Relaxed point defects in NiFe2P2O8 (P21/c)

Each is one defect in a periodic cell, named by the atoms that it adds and removes. Nearby atoms may have rearranged, and its site needn't be the most stable one. Unless it was free, the lattice is the bulk crystal's, which may come from another functional.

One Ni vacancy (Fe16Ni7O64P16, net moment 14 μB), relaxed in r2SCAN+U:
103
Lattice="6.0349 -9.4266 0.0903 0 -18.8532 0 18.1141 -18.8532 -10.1353" pbc="T T T"
Ni 18.112 -33.033 -10.132
O 22.703 -43.991 -9.691
O 22.688 -34.418 -9.659
O 22.669 -39.135 -9.637
O 22.654 -29.803 -9.645
P 19.536 -35.715 -9.112
P 19.532 -31.001 -9.084
P 19.553 -26.278 -9.106
O 19.446 -24.756 -9.074
P 19.593 -40.415 -9.006
O 19.429 -34.183 -9.009
O 19.416 -29.476 -9.036
O 19.597 -38.918 -8.784
O 18.256 -31.719 -8.478
O 18.274 -26.99 -8.486
O 18.315 -22.289 -8.423
O 18.388 -36.405 -8.276
O 20.768 -41.061 -8.239
O 20.735 -36.256 -8.235
O 20.682 -31.499 -8.199
O 20.695 -26.797 -8.22
Fe 16.555 -35.536 -7.915
Fe 16.506 -30.774 -7.884
Fe 16.533 -26.018 -7.906
Fe 16.525 -21.311 -7.922
Fe 13.687 -33.156 -7.256
Fe 13.628 -28.286 -7.35
Fe 13.667 -23.687 -7.262
Fe 13.658 -18.977 -7.267
O 15.541 -33.909 -6.84
O 15.533 -24.428 -6.847
O 15.538 -19.713 -6.808
O 11.954 -29.298 -6.656
O 15.398 -29.122 -6.748
O 17.846 -29.351 -6.581
O 11.927 -24.634 -6.644
O 17.949 -24.644 -6.576
O 16.781 -36.524 -5.961
P 16.674 -33.37 -5.957
O 16.753 -31.841 -5.991
O 16.735 -27.101 -5.985
P 16.681 -23.907 -5.97
O 16.795 -22.385 -6.014
P 16.691 -38.046 -5.941
P 16.607 -28.616 -5.932
O 13.583 -27.389 -5.469
O 13.558 -32.098 -5.413
O 13.555 -22.628 -5.427
O 13.511 -17.933 -5.434
Ni 12.104 -30.642 -5.031
Ni 12.097 -25.907 -5.014
Ni 12.058 -21.225 -5.031
Ni 12.054 -16.489 -5.012
O 10.641 -29.199 -4.604
O 10.597 -24.504 -4.612
O 10.571 -19.744 -4.569
O 10.595 -15.036 -4.625
P 7.467 -23.226 -4.068
O 7.416 -20.031 -4.054
P 7.541 -18.516 -4.107
P 7.473 -13.762 -4.083
O 7.367 -10.607 -4.079
P 7.456 -9.085 -4.097
O 7.356 -24.748 -4.025
O 7.396 -15.291 -4.05
O 6.197 -22.488 -3.466
O 6.299 -17.782 -3.462
O 12.217 -22.498 -3.401
O 12.189 -17.834 -3.39
O 8.748 -18.009 -3.287
O 8.606 -27.418 -3.227
O 8.613 -22.705 -3.189
O 8.603 -13.223 -3.197
Fe 10.488 -28.152 -2.774
Fe 10.481 -23.442 -2.779
Fe 10.459 -13.972 -2.785
Fe 10.524 -18.844 -2.69
Fe 7.643 -16.359 -2.158
Fe 7.624 -25.818 -2.115
Fe 7.616 -21.113 -2.135
Fe 7.593 -11.596 -2.125
O 3.452 -20.333 -1.818
O 3.466 -15.631 -1.838
O 3.417 -10.877 -1.807
O 5.764 -10.725 -1.76
O 3.379 -6.067 -1.797
O 5.832 -24.84 -1.62
O 5.873 -20.139 -1.557
O 5.891 -15.411 -1.566
O 4.551 -8.21 -1.256
O 4.705 -22.373 -0.965
O 4.734 -17.654 -1.003
P 4.618 -16.129 -0.956
O 4.725 -12.948 -1.031
P 4.555 -6.714 -1.033
P 4.596 -20.851 -0.933
P 4.614 -11.416 -0.928
O 1.492 -17.329 -0.395
O 1.466 -12.71 -0.381
O 1.484 -7.994 -0.401
O 1.452 -3.139 -0.348
Ni 0.004 -9.425 0.001
Ni 0.011 -4.67 0
